Relaxed structures from a DFT study of interstitial H near the interface of amorphous Al2O3 on amorphous In3GaZn2O8

They can include metastable forms and reference structures, such as a clean host or a free molecule. Learned potentials proposed many of the starting structures, and made any amorphous part.

A periodic cell (Al52Ga10HIn30O158Zn20, charge -1), relaxed in r2SCAN:
271
Lattice="11 0 0 0 11 0 0 0 26.1985" pbc="T T T"
O 7.542 9.49 0.227
O 0.33 10.075 0.187
In 8.207 3.54 0.417
In 2.552 3.757 0.645
O 5.521 7.176 0.583
Zn 6.958 0.259 0.814
Zn 3.593 0.355 0.772
O 9.226 5.203 0.974
Ga 5.719 5.29 1.03
O 5.967 3.199 1.133
In 3.45 7.473 1.097
O 1.298 7.741 1.139
In 9.392 9.111 1.086
O 3.846 5.236 1.4
In 0.097 6.022 1.433
Zn 0.036 2.426 1.632
O 9.165 2.26 1.707
O 3.264 9.684 1.72
O 3.279 2.05 1.899
Zn 1.329 9.73 1.954
O 1.025 3.995 2.258
O 5.849 0.137 2.402
O 9.45 7.497 2.408
O 0.853 0.798 2.559
O 8.857 10.542 2.558
O 6.532 5.646 2.717
Zn 8.465 5.738 2.698
In 5.324 2.136 2.793
O 3.928 7.279 3.151
Zn 4.137 5.218 3.413
Ga 10.318 0.099 3.531
Ga 2.333 1.546 3.468
Zn 8.871 2.749 3.542
O 0.575 6.523 3.615
O 0.242 9.447 3.627
In 4.286 9.468 3.561
O 7.16 1.983 3.932
O 9.446 4.532 4.003
Ga 10.203 7.745 4.128
O 6.177 8.935 4.141
In 7.268 10.72 4.143
O 4.713 3.551 4.193
O 3.562 0.39 4.257
In 0.649 4.445 4.323
Zn 2.319 7.142 4.31
O 10.055 1.533 4.608
In 6.437 6.911 4.554
O 2.654 5.305 4.806
O 1.777 2.59 4.885
O 8.558 7.155 5.022
O 2.977 8.733 5.229
Zn 1.204 9.503 5.361
In 6.327 2.896 5.625
O 8.868 10.188 5.562
O 6.855 5.011 5.652
O 10.877 8.112 5.909
Zn 4.308 0.501 6.043
O 6.342 0.491 5.979
In 8.961 5.026 6.059
In 3.162 3.911 6.172
O 0.111 4.832 6.331
O 5.216 7.005 6.28
In 9.171 1.069 6.481
Zn 1.217 1.587 6.525
O 4.52 2.38 6.593
O 8.16 2.981 6.748
In 8.89 8.444 6.86
O 1.269 10.657 6.854
Zn 0.398 6.574 7.076
In 3.905 8.284 7.154
Zn 5.895 5.527 7.292
O 10.668 1.876 7.584
O 2.134 2.873 7.742
O 9.378 6.462 7.659
O 4.301 10.343 7.658
O 1.804 7.76 7.902
O 4.195 4.746 8.034
In 6.439 10.796 8.009
O 7.201 8.804 8.058
Ga 0.949 9.474 8.2
O 8.356 0.614 8.404
In 4.028 2.586 8.67
O 10.2 9.189 8.815
O 5.941 1.73 8.921
In 7.776 2.808 8.855
O 6.853 4.859 8.896
In 0.365 3.113 9.045
Zn 8.643 5.654 9.253
O 4.389 8.058 9.299
O 9.453 3.898 9.718
Zn 2.318 7.482 9.821
O 1.821 9.738 9.829
In 3.938 10.159 9.878
In 4.881 5.295 9.984
In 6.611 8.244 9.996
O 3.233 1.202 10.094
In 9.267 0.101 10.197
O 6.03 10.295 10.303
O 1.78 3.819 10.399
Ga 10.197 8.091 10.367
Zn 1.433 0.524 10.508
O 10.819 1.465 10.491
O 8.554 7.221 10.461
O 4.693 3.339 10.685
O 0.582 6.964 10.704
Zn 5.954 1.648 10.936
O 7.937 1.71 10.915
O 3.229 6.296 11.081
O 6.072 6.5 11.192
Ga 3.04 2.902 11.441
O 9.917 9.539 11.574
In 9.287 2.97 11.825
In 1.409 5.353 11.906
O 3.695 9.572 12.048
Zn 7.903 6.365 12.16
In 4.517 7.486 12.274
O 2.136 1.362 12.377
O 10.861 4.004 12.523
H 2.935 0.906 12.701
O 5.152 1.253 12.699
O 8.023 4.526 12.684
O 6.263 8.606 12.666
Zn 5.539 10.372 12.704
O 2.87 4.066 12.856
O 10.005 1.391 13.346
Ga 9.909 8.936 13.323
O 8.689 7.542 13.556
Ga 0.784 1.397 13.702
In 2.432 9.298 13.661
O 0.587 8.314 13.823
O 3.444 7.433 14.01
O 0.93 5.619 14.138
Ga 5.837 2.006 14.217
O 5.637 3.864 14.242
Al 7.45 4.163 14.296
Al 10.976 4.179 14.254
Zn 3.832 4.526 14.346
O 7.649 2.377 14.493
O 1.407 10.909 14.543
In 7.117 8.543 14.577
O 6.34 10.502 14.654
O 0.961 2.831 14.802
O 9.408 9.912 14.846
Al 0.714 7.046 15.051
In 9.108 1.062 15.246
O 9.509 4.397 15.252
O 7.281 5.621 15.399
O 3.079 9.331 15.719
O 4.043 5.736 15.923
O 10.181 7.223 15.947
Al 3.654 7.597 15.867
O 5.622 7.652 15.93
O 5.212 1.557 15.954
Al 8.944 5.944 16.024
Al 6.125 0.056 16.295
O 2.994 3.506 16.327
O 1.932 6.886 16.276
Al 9.748 8.949 16.335
Al 1.851 10.484 16.265
Al 5.759 5.827 16.413
Al 1.247 2.618 16.584
O 8.055 8.463 16.627
O 10.396 2.021 16.733
Al 2.37 5.173 16.707
O 7.807 0.371 16.808
O 2.079 1.099 16.874
O 0.295 9.703 16.922
Al 4.517 2.853 16.983
O 0.646 4.325 17.037
Al 9.767 3.605 17.298
O 5.71 4.163 17.255
O 5.477 9.829 17.381
Al 6.516 8.263 17.488
O 8.867 5.182 17.625
O 8.025 2.88 17.784
O 3.87 7.728 17.877
O 6.591 6.408 17.971
Al 7.242 4.432 18.135
O 2.587 10.228 18.217
Al 7.89 1.235 18.344
Al 4.084 9.385 18.354
O 4.181 2.015 18.476
O 2.538 5.295 18.463
Al 2.523 1.107 18.72
O 1.419 2.576 18.742
Al 0.823 9.622 18.665
Al 2.687 6.96 18.945
O 10.19 3.506 19.137
Al 1.07 4.381 19.065
O 6.442 0.618 19.163
O 1.305 8.004 19.155
O 6.795 8.56 19.242
O 10.127 9.112 19.255
O 9.3 0.894 19.36
O 0.018 5.777 19.43
O 0.779 0.227 19.519
Al 10.856 1.864 19.483
Al 7.177 6.828 19.693
O 7.46 4.741 19.88
Al 9.405 5.052 19.898
Al 10.63 7.454 19.897
Al 5.043 1.554 19.987
O 8.889 6.828 20.019
O 4.502 9.374 20.14
Al 6.344 10.01 20.291
Al 9.441 10.365 20.256
O 3.302 0.889 20.421
O 3.392 6.804 20.553
O 1.794 4.323 20.885
O 5.892 6.409 20.86
O 5.882 2.845 20.971
O 7.936 10.233 21.067
O 0.412 1.926 21.228
Al 6.1 4.651 21.313
Al 4.792 7.779 21.306
Al 0.93 0.217 21.44
O 5.529 0.378 21.381
O 2.028 9.828 21.517
Al 3.75 10.479 21.491
O 9.802 4.659 21.594
Al 2.899 5.508 21.63
O 0.104 7.455 21.611
O 10.385 10.431 21.718
O 6.138 8.799 21.96
Al 1.319 3.114 22.078
O 4.321 4.588 22.186
Al 6.482 1.684 22.313
Al 1.654 8.175 22.379
Al 0.06 5.777 22.499
O 3.584 8.315 22.575
O 8.141 2.312 22.68
Al 7.511 9.599 22.66
O 7.143 4.875 22.816
O 1.841 6.32 22.786
O 2.717 2.441 22.994
Al 8.788 4.133 22.956
O 0.579 4.062 23.321
O 3.933 10.932 23.291
O 0.985 0.442 23.402
Al 10.415 10.028 23.419
O 6.967 0.1 23.545
Al 4.104 3.419 23.503
O 8.941 8.928 23.462
O 5.546 2.404 23.675
O 9.752 5.907 23.733
O 0.703 8.828 23.845
Al 2.61 0.888 23.872
O 4.951 6.452 24.024
Al 6.498 5.781 24.218
Al 4.092 7.92 24.205
Al 8.549 1.575 24.268
Al 5.365 10.814 24.347
Al 9.192 7.4 24.407
O 9.805 0.352 24.552
O 9.303 3.381 24.588
O 7.494 7.138 24.821
O 5.335 9.109 24.806
Al 0.034 3.861 24.968
O 3.969 3.404 25.282
O 2.762 8.048 25.329
Al 0.498 0.617 25.368
O 2.314 0.641 25.548
O 7.431 1.802 25.638
Al 5.646 2.592 25.581
O 6.543 4.623 25.555
Al 0.969 8.416 25.613
O 5.148 0.78 25.817
O 10.213 7.786 25.779
Al 6.504 8.236 25.822
O 0.407 2.339 25.855
O 0.994 4.966 25.951

A periodic cell (Al52Ga10HIn30O158Zn20, charge -1), relaxed in r2SCAN:
271
Lattice="11 0 0 0 11 0 0 0 26.1985" pbc="T T T"
O 7.543 9.492 0.223
O 0.333 10.075 0.187
In 8.207 3.545 0.415
In 2.551 3.757 0.641
O 5.521 7.176 0.581
Zn 6.964 0.262 0.813
Zn 3.6 0.353 0.775
O 9.226 5.208 0.971
Ga 5.718 5.29 1.028
O 5.968 3.202 1.132
In 3.451 7.472 1.093
O 1.3 7.742 1.14
In 9.392 9.11 1.08
O 3.845 5.236 1.397
In 0.097 6.024 1.435
Zn 0.035 2.435 1.627
O 9.166 2.261 1.701
O 3.266 9.681 1.717
O 3.281 2.053 1.895
Zn 1.331 9.724 1.955
O 1.026 3.999 2.258
O 5.848 0.139 2.396
O 9.443 7.504 2.41
O 0.855 0.801 2.541
O 8.855 10.544 2.547
O 6.532 5.645 2.713
Zn 8.465 5.742 2.696
In 5.323 2.138 2.79
O 3.923 7.276 3.148
Zn 4.129 5.217 3.409
Ga 10.323 0.104 3.505
Ga 2.33 1.548 3.46
Zn 8.865 2.751 3.535
O 0.564 6.525 3.612
O 0.242 9.453 3.63
In 4.28 9.461 3.561
O 7.157 1.986 3.924
O 9.443 4.531 3.996
Ga 10.193 7.75 4.132
O 6.173 8.932 4.133
In 7.267 10.717 4.131
O 3.554 0.384 4.245
O 4.705 3.55 4.193
In 0.644 4.446 4.323
Zn 2.305 7.142 4.296
In 6.434 6.907 4.546
O 10.05 1.527 4.589
O 2.648 5.307 4.8
O 1.771 2.586 4.878
O 8.549 7.152 5.022
O 2.958 8.729 5.221
Zn 1.187 9.505 5.38
In 6.323 2.888 5.623
O 6.853 5.004 5.643
O 8.848 10.178 5.568
O 10.861 8.115 5.911
Zn 4.308 0.498 6.024
O 6.339 0.492 5.959
In 8.956 5.024 6.054
In 3.166 3.905 6.156
O 0.1 4.848 6.321
O 5.222 7.001 6.277
In 9.178 1.066 6.462
Zn 1.221 1.587 6.53
O 4.515 2.368 6.59
O 8.157 2.973 6.736
In 8.871 8.439 6.871
O 1.272 10.656 6.879
Zn 0.389 6.581 7.083
In 3.878 8.251 7.137
Zn 5.899 5.519 7.285
O 10.659 1.904 7.557
O 4.323 10.308 7.608
O 2.124 2.895 7.722
O 9.365 6.462 7.66
O 1.793 7.762 7.911
O 4.193 4.739 8.011
In 6.449 10.78 7.977
O 7.196 8.796 8.105
Ga 0.951 9.479 8.232
O 8.356 0.594 8.374
In 4.007 2.567 8.665
In 7.791 2.787 8.843
O 10.194 9.193 8.826
O 5.94 1.7 8.914
O 6.842 4.83 8.888
In 0.374 3.104 9.047
Zn 8.629 5.64 9.246
O 4.366 8.062 9.291
O 9.457 3.898 9.706
In 3.938 10.176 9.785
Zn 2.323 7.527 9.857
O 1.823 9.706 9.871
O 3.2 1.139 9.971
In 4.857 5.24 9.963
In 6.535 8.195 10.029
In 9.267 0.075 10.159
O 10.787 1.456 10.442
O 1.789 3.807 10.406
Ga 10.18 8.078 10.369
O 5.99 10.236 10.395
O 8.535 7.206 10.461
Zn 1.425 0.53 10.59
O 4.627 3.292 10.684
O 0.578 6.963 10.702
Zn 5.973 1.714 10.924
O 7.956 1.7 10.876
O 3.239 6.308 11.088
O 6.101 6.373 11.217
Ga 2.989 2.839 11.52
O 9.897 9.537 11.563
In 9.329 2.921 11.813
In 1.406 5.344 11.889
Zn 7.979 6.294 12.145
H 3.214 0.081 12.237
O 3.543 10.137 12.169
O 2.118 1.359 12.303
O 10.847 4.042 12.517
In 4.596 7.024 12.512
Zn 5.601 10.379 12.631
O 5.327 1.274 12.686
O 8.045 4.479 12.701
O 6.018 8.525 12.726
O 2.936 4.14 12.844
O 10.045 1.41 13.34
Ga 9.905 8.954 13.318
O 8.639 7.588 13.502
Ga 0.865 1.42 13.623
In 2.408 9.345 13.718
O 0.581 8.31 13.802
O 3.379 7.501 14.034
O 0.942 5.615 14.15
Ga 5.903 1.995 14.233
Al 10.972 4.184 14.25
O 5.658 3.858 14.278
Al 7.484 4.157 14.327
Zn 3.786 4.327 14.459
O 7.695 2.385 14.557
In 7.077 8.525 14.561
O 6.388 10.496 14.642
O 1.335 10.925 14.585
O 0.975 2.841 14.783
O 9.416 9.913 14.845
Al 0.717 7.05 15.042
In 9.167 1.052 15.235
O 9.514 4.415 15.267
O 7.284 5.637 15.401
O 3.059 9.351 15.761
O 4.027 5.752 15.919
O 10.177 7.235 15.925
Al 3.631 7.613 15.91
O 5.603 7.651 15.933
O 5.245 1.542 15.963
Al 8.941 5.964 16.042
Al 6.167 0.042 16.288
O 3.027 3.507 16.299
O 1.914 6.899 16.295
Al 9.739 8.957 16.334
Al 1.821 10.511 16.284
Al 5.747 5.824 16.408
Al 1.234 2.615 16.558
O 8.05 8.441 16.616
O 10.41 2.033 16.735
Al 2.366 5.184 16.709
O 7.846 0.359 16.814
O 2.087 1.121 16.892
O 0.277 9.715 16.946
Al 4.542 2.834 16.989
O 0.669 4.322 17.037
Al 9.764 3.609 17.3
O 5.71 4.164 17.255
O 5.486 9.83 17.375
Al 6.514 8.259 17.488
O 8.87 5.19 17.636
O 8.027 2.886 17.785
O 3.862 7.743 17.885
O 6.585 6.406 17.971
Al 7.242 4.438 18.138
O 2.582 10.245 18.239
Al 7.9 1.237 18.342
Al 4.083 9.404 18.35
O 4.184 2.023 18.485
O 2.547 5.299 18.464
Al 2.524 1.121 18.736
Al 0.82 9.63 18.684
O 1.425 2.585 18.773
Al 2.684 6.966 18.952
O 10.191 3.513 19.136
Al 1.079 4.385 19.072
O 6.447 0.621 19.16
O 1.305 8.011 19.166
O 6.797 8.56 19.241
O 10.127 9.117 19.275
O 9.302 0.907 19.372
O 0.024 5.782 19.429
O 0.772 0.235 19.538
Al 10.859 1.875 19.499
Al 7.178 6.829 19.694
O 7.46 4.745 19.882
Al 9.409 5.056 19.897
Al 10.631 7.458 19.904
Al 5.05 1.557 19.992
O 8.891 6.829 20.02
O 4.506 9.382 20.137
Al 6.348 10.014 20.288
Al 9.445 10.379 20.266
O 3.307 0.898 20.431
O 3.395 6.81 20.556
O 1.797 4.335 20.894
O 5.893 6.413 20.862
O 5.888 2.848 20.974
O 7.938 10.236 21.068
O 0.407 1.935 21.246
Al 6.103 4.654 21.314
Al 4.795 7.786 21.304
O 5.536 0.38 21.383
Al 0.927 0.225 21.456
O 2.027 9.836 21.523
Al 3.751 10.482 21.494
O 9.806 4.662 21.594
Al 2.905 5.516 21.638
O 0.105 7.457 21.617
O 10.381 10.441 21.733
O 6.141 8.801 21.96
Al 1.325 3.122 22.084
O 4.325 4.591 22.187
Al 6.488 1.686 22.315
Al 1.655 8.182 22.382
Al 0.065 5.78 22.503
O 3.587 8.325 22.573
O 8.146 2.315 22.683
Al 7.513 9.602 22.66
O 7.146 4.879 22.816
O 1.846 6.33 22.793
O 2.721 2.446 22.998
Al 8.791 4.137 22.956
O 0.585 4.072 23.325
O 3.938 10.938 23.293
O 0.99 0.448 23.413
Al 10.411 10.029 23.43
O 6.97 0.102 23.547
Al 4.109 3.421 23.503
O 8.939 8.928 23.466
O 5.551 2.407 23.676
O 9.753 5.907 23.734
O 0.703 8.832 23.847
Al 2.616 0.894 23.878
O 4.951 6.456 24.022
Al 6.497 5.783 24.217
Al 4.093 7.924 24.203
Al 8.554 1.579 24.27
Al 5.369 10.816 24.348
Al 9.192 7.399 24.408
O 9.807 0.354 24.561
O 9.307 3.384 24.589
O 7.494 7.138 24.822
O 5.335 9.111 24.806
Al 0.036 3.867 24.969
O 3.972 3.406 25.282
O 2.763 8.049 25.328
Al 0.504 0.62 25.371
O 2.32 0.643 25.554
O 7.433 1.805 25.638
Al 5.649 2.594 25.581
O 6.543 4.624 25.552
Al 0.97 8.417 25.614
O 5.152 0.783 25.817
O 10.215 7.784 25.778
Al 6.504 8.236 25.822
O 0.415 2.345 25.853
O 0.995 4.971 25.953

A periodic cell (Al52Ga10HIn30O158Zn20, charge +1), relaxed in r2SCAN:
271
Lattice="11 0 0 0 11 0 0 0 26.1985" pbc="T T T"
O 0.324 10.065 0.215
O 7.532 9.469 0.259
In 8.239 3.509 0.399
In 2.552 3.751 0.642
O 5.541 7.158 0.626
Zn 6.91 0.228 0.81
Zn 3.581 0.343 0.772
O 9.226 5.175 1.012
Ga 5.73 5.269 1.046
In 3.467 7.455 1.104
In 9.389 9.106 1.091
O 5.971 3.191 1.156
O 1.315 7.73 1.167
O 3.853 5.218 1.422
In 0.088 6.029 1.42
Zn 0.048 2.434 1.623
O 9.181 2.24 1.723
O 3.27 9.677 1.74
O 3.292 2.04 1.917
Zn 1.335 9.712 1.956
O 1.038 3.99 2.279
O 5.845 0.113 2.445
O 9.446 7.49 2.425
O 0.864 0.8 2.564
O 8.859 10.517 2.591
Zn 8.461 5.726 2.711
In 5.331 2.125 2.799
O 6.527 5.631 2.759
O 3.95 7.268 3.169
Zn 4.13 5.192 3.416
Ga 10.335 0.109 3.507
Ga 2.34 1.544 3.472
Zn 8.877 2.74 3.541
O 0.576 6.523 3.639
O 0.248 9.448 3.639
In 4.301 9.468 3.558
O 7.168 1.974 3.943
O 9.448 4.517 4.026
Ga 10.201 7.747 4.133
O 4.707 3.528 4.219
O 6.167 8.934 4.209
In 7.278 10.708 4.152
O 3.542 0.372 4.282
In 0.652 4.447 4.326
Zn 2.327 7.133 4.29
O 10.051 1.51 4.621
In 6.427 6.901 4.556
O 2.662 5.3 4.83
O 1.775 2.581 4.893
O 8.55 7.145 5.036
O 2.979 8.718 5.234
Zn 1.211 9.497 5.355
In 6.334 2.881 5.63
O 8.84 10.172 5.605
O 6.859 4.995 5.668
O 10.864 8.12 5.923
Zn 4.316 0.496 6.044
O 6.348 0.496 5.99
In 8.963 5.021 6.062
In 3.168 3.876 6.159
O 0.112 4.826 6.339
O 5.223 6.984 6.295
In 9.172 1.056 6.485
Zn 1.203 1.582 6.521
O 4.533 2.369 6.614
O 8.16 2.966 6.761
O 1.27 10.652 6.85
In 8.879 8.424 6.861
Zn 0.403 6.571 7.053
In 3.912 8.274 7.134
Zn 5.888 5.495 7.296
O 10.663 1.869 7.593
O 4.309 10.323 7.641
O 2.139 2.853 7.739
O 9.38 6.451 7.666
O 1.808 7.756 7.882
O 4.192 4.736 8.047
In 6.444 10.778 8.002
O 7.203 8.781 8.066
Ga 0.952 9.465 8.185
O 8.362 0.582 8.402
In 4.028 2.575 8.681
O 10.206 9.197 8.809
O 5.952 1.721 8.922
In 7.778 2.79 8.859
O 6.852 4.84 8.901
In 0.379 3.089 9.057
Zn 8.645 5.629 9.254
O 4.39 8.049 9.272
O 9.455 3.871 9.7
Zn 2.312 7.487 9.802
O 1.83 9.71 9.813
In 3.951 10.13 9.867
In 4.872 5.271 9.991
In 6.601 8.234 9.996
O 3.273 1.151 10.07
In 9.315 0.102 10.161
O 6.045 10.28 10.241
Ga 10.181 8.085 10.349
O 1.811 3.816 10.377
O 8.538 7.221 10.429
Zn 1.488 0.511 10.506
O 10.87 1.427 10.466
O 4.69 3.318 10.682
O 0.562 6.953 10.653
Zn 5.963 1.578 10.926
O 7.96 1.667 10.889
O 3.222 6.306 11.055
O 6.054 6.508 11.156
Ga 3.051 2.929 11.471
O 9.873 9.546 11.53
In 9.255 2.951 11.839
In 1.403 5.362 11.881
O 3.691 9.572 12.034
Zn 7.905 6.369 12.141
In 4.507 7.477 12.274
O 2.161 1.388 12.364
O 10.882 3.957 12.445
O 7.971 4.519 12.584
O 6.247 8.606 12.634
H 2.954 0.933 12.704
O 5.165 1.25 12.686
Zn 5.494 10.361 12.796
O 2.885 4.114 12.854
O 10.003 1.371 13.31
Ga 9.89 8.975 13.303
O 8.676 7.576 13.493
Ga 0.779 1.411 13.682
In 2.428 9.306 13.659
O 0.572 8.338 13.762
O 0.871 5.654 14.033
O 3.431 7.434 13.994
Ga 5.839 2.058 14.193
O 5.661 3.904 14.207
Al 10.949 4.194 14.175
Al 7.512 4.199 14.26
O 7.66 2.387 14.421
Zn 3.845 4.54 14.363
O 1.416 10.93 14.521
In 7.099 8.503 14.574
O 6.318 10.459 14.654
O 0.936 2.861 14.764
O 9.404 9.929 14.828
O 9.416 4.462 15.02
Al 0.689 7.058 14.993
In 9.086 1.072 15.228
O 7.259 5.684 15.338
O 3.056 9.329 15.702
O 5.204 1.568 15.912
O 4.035 5.745 15.929
O 10.156 7.233 15.888
Al 3.635 7.597 15.871
O 5.602 7.665 15.929
Al 8.939 5.931 15.957
O 1.903 6.867 16.218
Al 6.102 0.057 16.282
O 2.978 3.514 16.305
Al 9.736 8.955 16.32
Al 1.839 10.492 16.265
Al 5.761 5.836 16.397
Al 1.217 2.632 16.548
O 8.04 8.49 16.61
O 10.364 2.044 16.689
Al 2.343 5.175 16.707
O 7.781 0.391 16.788
O 2.045 1.115 16.862
O 0.282 9.704 16.911
Al 4.51 2.859 16.963
O 0.607 4.318 17.021
O 5.722 4.161 17.217
Al 9.755 3.564 17.402
O 5.46 9.836 17.38
O 8.856 5.139 17.532
Al 6.511 8.273 17.486
O 8.018 2.864 17.833
O 3.838 7.734 17.867
O 6.599 6.407 17.958
Al 7.24 4.432 18.125
O 2.575 10.236 18.194
Al 7.881 1.21 18.353
Al 4.071 9.388 18.359
O 4.18 2.016 18.453
O 2.514 5.297 18.457
Al 2.515 1.114 18.71
Al 0.81 9.615 18.661
O 1.399 2.573 18.758
Al 2.682 6.957 18.957
Al 1.074 4.373 19.099
O 6.434 0.599 19.172
O 10.176 3.491 19.191
O 1.299 7.998 19.156
O 6.788 8.556 19.241
O 10.122 9.099 19.256
O 9.303 0.873 19.358
O 0.004 5.758 19.45
O 0.779 0.212 19.537
Al 10.858 1.845 19.527
Al 7.176 6.823 19.69
O 7.468 4.748 19.872
Al 10.631 7.445 19.909
Al 5.04 1.553 19.974
Al 9.398 5.047 19.964
O 8.888 6.821 20.032
O 4.496 9.37 20.145
Al 6.343 10.003 20.3
Al 9.44 10.347 20.265
O 3.312 0.887 20.403
O 3.392 6.791 20.557
O 1.805 4.31 20.897
O 5.893 6.407 20.866
O 5.876 2.849 20.965
O 7.936 10.221 21.078
O 0.417 1.906 21.259
Al 6.095 4.653 21.322
Al 4.788 7.777 21.307
O 5.529 0.38 21.394
Al 0.927 0.194 21.456
O 2.043 9.825 21.544
Al 3.757 10.491 21.492
O 9.797 4.646 21.642
Al 2.903 5.502 21.647
O 0.113 7.44 21.624
O 10.384 10.407 21.73
O 6.13 8.8 21.972
Al 1.335 3.097 22.093
O 4.325 4.585 22.209
Al 6.466 1.694 22.302
Al 1.662 8.159 22.395
Al 0.07 5.765 22.535
O 3.586 8.279 22.591
O 8.131 2.284 22.689
Al 7.519 9.578 22.668
O 7.143 4.856 22.828
O 1.847 6.307 22.807
O 2.728 2.414 23.006
Al 8.772 4.076 22.974
O 0.603 4.048 23.335
O 3.94 10.914 23.304
O 0.976 0.421 23.43
Al 10.416 10.004 23.432
Al 4.104 3.406 23.517
O 8.942 8.903 23.48
O 6.995 0.085 23.579
O 5.549 2.39 23.69
O 9.794 5.892 23.791
Al 2.609 0.861 23.884
O 0.704 8.806 23.867
O 4.959 6.43 24.088
Al 6.509 5.758 24.237
Al 4.097 7.9 24.219
Al 8.491 1.481 24.261
Al 9.206 7.382 24.432
Al 5.371 10.796 24.356
O 9.794 0.317 24.574
O 9.299 3.356 24.601
O 7.509 7.112 24.848
O 5.341 9.092 24.824
Al 0.028 3.857 24.966
O 3.974 3.389 25.302
Al 0.489 0.608 25.37
O 2.772 8.04 25.354
O 2.308 0.622 25.562
Al 5.652 2.585 25.596
O 6.558 4.598 25.576
Al 0.978 8.405 25.63
O 7.423 1.777 25.663
O 5.151 0.76 25.838
O 10.223 7.766 25.818
Al 6.507 8.209 25.833
O 0.416 2.334 25.863
O 0.989 4.953 25.97
